Relaxed structures: Pnnm FeAs2(101) on Fd-3m Si(100)

2 cells of FeAs2(101) on 5 of Si(100), with [11-1] along [01-3]; the film is strained by +2.0% and +1.7% in the plane and −0.6% along its normal. The learned potential PET-MAD placed the film on the substrate, for up to three pairs of terminations. DFT then relaxed up to 6 Å on each side of the interface, with the rest of the substrate held and the rest of the film rigid, and the same atoms of each slab alone.

The interface (72 As, 36 Fe, 10 H and 85 Si atoms), relaxed in r2SCAN+rVV10:
203
Lattice="3.8403 7.6806 0 -7.6806 3.8403 0 0 0 60.48" pbc="T T F"
H -1.918 1.659 7.596
H -5.758 5.5 7.596
H -1.918 5.5 7.596
H 1.923 5.5 7.596
H -1.918 9.34 7.596
H -5.766 3.691 8.746
H -1.926 3.691 8.746
H -5.766 7.531 8.746
H -1.926 7.531 8.746
H 1.915 7.531 8.746
Si -1.92 2.223 8.97
Si -5.761 6.063 8.97
Si -1.92 6.063 8.97
Si 1.92 6.063 8.97
Si -1.92 9.904 8.97
Si -0.001 1.895 10.261
Si -3.842 5.736 10.261
Si -0.001 5.736 10.261
Si -3.842 9.576 10.261
Si -0.001 9.576 10.261
Si -3.84 3.818 11.618
Si 0 3.818 11.618
Si -3.84 7.658 11.618
Si 0 7.658 11.618
Si -3.84 11.498 11.618
Si -5.761 3.842 12.974
Si -1.921 3.842 12.974
Si 1.92 3.842 12.974
Si -1.921 7.683 12.974
Si 1.92 7.683 12.974
Si -1.92 1.92 14.328
Si -5.76 5.76 14.328
Si -1.92 5.76 14.328
Si 1.92 5.76 14.328
Si -1.92 9.601 14.328
Si -3.84 1.92 15.686
Si 0 1.92 15.686
Si -3.84 5.76 15.686
Si 0 5.76 15.686
Si -3.84 9.601 15.686
Si 0 0 17.044
Si -3.84 3.84 17.044
Si 0 3.84 17.044
Si -3.84 7.681 17.044
Si 0 7.681 17.044
Si -5.76 3.84 18.402
Si -1.92 3.84 18.402
Si 1.92 3.84 18.402
Si -1.92 7.681 18.402
Si 1.92 7.681 18.402
Si -1.92 1.92 19.759
Si -5.76 5.76 19.759
Si -1.92 5.76 19.759
Si 1.92 5.76 19.759
Si -1.92 9.601 19.759
Si -3.84 1.92 21.117
Si 0 1.92 21.117
Si -3.84 5.76 21.117
Si 0 5.76 21.117
Si -3.84 9.601 21.117
Si 0 0 22.475
Si -3.84 3.84 22.475
Si 0 3.84 22.475
Si -3.84 7.681 22.475
Si 0 7.681 22.475
Si -5.76 3.84 23.833
Si -1.92 3.84 23.833
Si 1.92 3.84 23.833
Si -1.92 7.681 23.833
Si 1.92 7.681 23.833
Si -1.92 1.92 25.19
Si -5.76 5.76 25.19
Si -1.92 5.76 25.19
Si 1.92 5.76 25.19
Si -1.92 9.601 25.19
Si -0.021 1.85 26.516
Si -0.007 5.795 26.54
Si -3.843 9.488 26.533
Si -3.834 1.982 26.552
Si -3.818 5.798 26.599
Si -0.016 3.805 27.79
Si -3.868 11.396 27.817
Si -0.026 7.757 27.891
Si -3.808 3.893 27.961
Si -3.859 7.67 28.075
Si -5.815 3.902 29.172
Si 1.909 7.519 29.198
Si 1.759 3.769 29.312
Si -1.832 3.879 29.289
Si -1.864 7.879 29.395
Si -1.269 1.785 30.311
Si -6.552 5.643 30.534
Si -1.181 5.897 30.476
Si 1.238 5.67 30.563
Si -1.691 9.907 30.718
As -3.869 10.299 32.061
As -2.492 1.281 32.284
As -2.207 4.529 32.268
As -4.297 7.096 32.33
Fe -0.102 1.258 32.503
Fe -4.009 3.001 32.626
Fe 1.93 5.042 32.665
Fe -2.051 6.814 32.706
As -5.39 4.857 32.878
As 0.061 3.534 32.961
As 0.363 6.724 33.015
As -1.908 9.171 33.122
As 3.246 7.836 34.605
As -2.904 2.585 34.699
As -2.539 5.868 34.736
As -4.771 8.336 34.739
Fe -0.52 2.499 35.078
Fe -4.388 4.398 35.119
Fe 1.423 6.341 35.1
Fe -2.433 8.219 35.177
As -0.413 4.825 35.557
As -5.852 6.218 35.551
As -0.082 8.128 35.569
As -2.352 10.586 35.553
As -1.06 1.46 37.175
As -3.321 3.901 37.172
As 2.44 5.821 37.172
As -2.981 7.221 37.175
Fe -0.966 3.807 37.618
Fe -4.808 5.728 37.619
Fe 0.953 7.648 37.619
Fe -2.886 9.568 37.618
As 1.393 3.724 38.063
As -6.637 4.235 38.059
As -0.876 6.155 38.059
As -0.527 9.484 38.063
As -1.502 2.784 39.674
As -3.762 5.225 39.671
As 1.998 7.146 39.671
As -3.422 8.545 39.674
Fe -1.407 5.132 40.117
Fe -5.249 7.052 40.118
Fe 0.511 8.972 40.118
Fe -3.328 10.892 40.117
As 0.602 1.719 40.558
As -4.809 3.128 40.562
As 0.951 5.048 40.562
As -1.318 7.48 40.558
As -1.943 4.109 42.173
As -4.203 6.55 42.17
As 1.557 8.47 42.17
As -3.863 9.869 42.173
Fe 0.071 0.696 42.616
Fe -3.77 2.616 42.616
Fe 1.99 4.536 42.616
Fe -1.849 6.456 42.616
As 0.161 3.043 43.056
As -5.25 4.452 43.061
As 0.51 6.372 43.061
As -1.759 8.804 43.056
As -2.725 2.114 44.669
As -2.385 5.433 44.672
As 3.376 7.353 44.672
As -4.645 7.874 44.669
Fe -0.37 2.02 45.115
Fe -4.212 3.94 45.115
Fe 1.549 5.86 45.115
Fe -2.29 7.78 45.115
As -0.281 4.368 45.555
As -5.692 5.776 45.559
As 0.068 7.697 45.559
As -2.201 10.128 45.555
As -0.906 0.997 47.171
As -3.166 3.438 47.168
As 2.594 5.358 47.168
As -2.826 6.757 47.171
Fe -0.811 3.344 47.613
Fe -4.653 5.264 47.614
Fe 1.107 7.184 47.614
Fe -2.732 9.104 47.613
As 1.547 3.26 48.058
As -6.482 3.772 48.054
As -0.722 5.692 48.054
As -0.373 9.021 48.058
As -1.363 2.333 49.685
As -3.605 4.787 49.685
As 2.156 6.707 49.685
As -3.283 8.093 49.685
Fe -1.261 4.639 50.078
Fe -5.069 6.572 50.077
Fe 0.691 8.492 50.077
Fe -3.181 10.399 50.078
As -4.662 2.656 50.523
As 1.098 4.576 50.523
As -6.916 5.101 50.519
As -1.156 7.021 50.519
As -1.851 3.802 52.384
As -4.092 6.256 52.389
As 1.668 8.176 52.389
As -3.771 9.562 52.384
Fe -3.737 2.271 52.568
Fe -7.424 4.242 52.566
Fe 2.024 4.191 52.568
Fe -1.664 6.163 52.566
As 0.343 2.685 52.957
As -5.173 4.043 52.962
As 0.587 5.963 52.962
As -1.577 8.446 52.957

The strained slab of Pnnm FeAs2(101) alone (72 As and 36 Fe atoms), relaxed in r2SCAN+rVV10:
108
Lattice="3.8403 7.6806 0 -7.6806 3.8403 0 0 0 34.56" pbc="T T F"
As -2.186 4.485 6.967
As -4.345 6.965 6.967
As 1.415 8.885 6.967
As -4.106 10.245 6.968
Fe -0.18 1.019 7.398
Fe -3.871 2.989 7.397
Fe 1.89 4.908 7.397
Fe -2.099 6.78 7.398
As 0.013 3.357 7.573
As -5.429 4.744 7.574
As 0.333 6.664 7.574
As -1.907 9.118 7.574
As -2.898 2.498 9.384
As -2.584 5.805 9.385
As 3.176 7.725 9.385
As -4.818 8.259 9.384
Fe -0.553 2.432 9.789
Fe -4.419 4.343 9.79
Fe 1.341 6.263 9.79
Fe -2.473 8.193 9.789
As -0.447 4.744 10.208
As -5.891 6.13 10.21
As -0.131 8.05 10.21
As -2.367 10.504 10.208
As -1.099 1.396 11.841
As -3.359 3.837 11.838
As 2.402 5.757 11.838
As -3.019 7.157 11.841
Fe -1.004 3.743 12.284
Fe -4.846 5.664 12.284
Fe 0.915 7.584 12.284
Fe -2.924 9.504 12.284
As 1.354 3.66 12.728
As -6.675 4.171 12.724
As -0.915 6.091 12.724
As -0.566 9.42 12.728
As -1.54 2.72 14.34
As -3.8 5.161 14.337
As 1.96 7.082 14.337
As -3.46 8.481 14.34
Fe -1.446 5.068 14.782
Fe -5.287 6.988 14.783
Fe 0.473 8.908 14.783
Fe -3.366 10.828 14.782
As 0.564 1.655 15.223
As -4.847 3.064 15.227
As 0.913 4.984 15.227
As -1.356 7.416 15.223
As -1.982 4.045 16.838
As -4.242 6.486 16.835
As 1.519 8.406 16.835
As -3.902 9.805 16.838
Fe 0.033 0.631 17.281
Fe -3.809 2.552 17.282
Fe 1.952 4.472 17.282
Fe -1.887 6.392 17.281
As 0.123 2.979 17.722
As -5.289 4.388 17.726
As 0.472 6.308 17.726
As -1.798 8.74 17.722
As -2.763 2.05 19.334
As -2.423 5.369 19.337
As 3.337 7.289 19.337
As -4.683 7.81 19.334
Fe -0.408 1.956 19.78
Fe -4.25 3.876 19.781
Fe 1.51 5.796 19.781
Fe -2.329 7.716 19.78
As -0.319 4.304 20.221
As -5.73 5.712 20.225
As 0.03 7.633 20.225
As -2.239 10.064 20.221
As -0.944 0.933 21.836
As -3.204 3.374 21.833
As 2.556 5.294 21.833
As -2.864 6.693 21.836
Fe -0.85 3.28 22.279
Fe -4.691 5.2 22.279
Fe 1.069 7.12 22.279
Fe -2.77 9.04 22.279
As 1.509 3.196 22.724
As -6.521 3.708 22.72
As -0.76 5.628 22.72
As -0.411 8.957 22.724
As -1.401 2.269 24.35
As -3.643 4.723 24.35
As 2.117 6.643 24.35
As -3.321 8.029 24.35
Fe -1.299 4.575 24.743
Fe -5.108 6.508 24.742
Fe 0.653 8.428 24.742
Fe -3.219 10.335 24.743
As -4.7 2.592 25.188
As 1.06 4.512 25.188
As -6.955 5.037 25.184
As -1.194 6.957 25.184
As -1.889 3.738 27.049
As -3.81 9.498 27.049
As -4.131 6.192 27.054
As 1.63 8.112 27.054
Fe -3.775 2.207 27.233
Fe 1.985 4.127 27.233
Fe -7.463 4.178 27.231
Fe -1.702 6.099 27.231
As 0.304 2.622 27.622
As -5.212 3.979 27.627
As 0.549 5.899 27.627
As -1.616 8.382 27.622
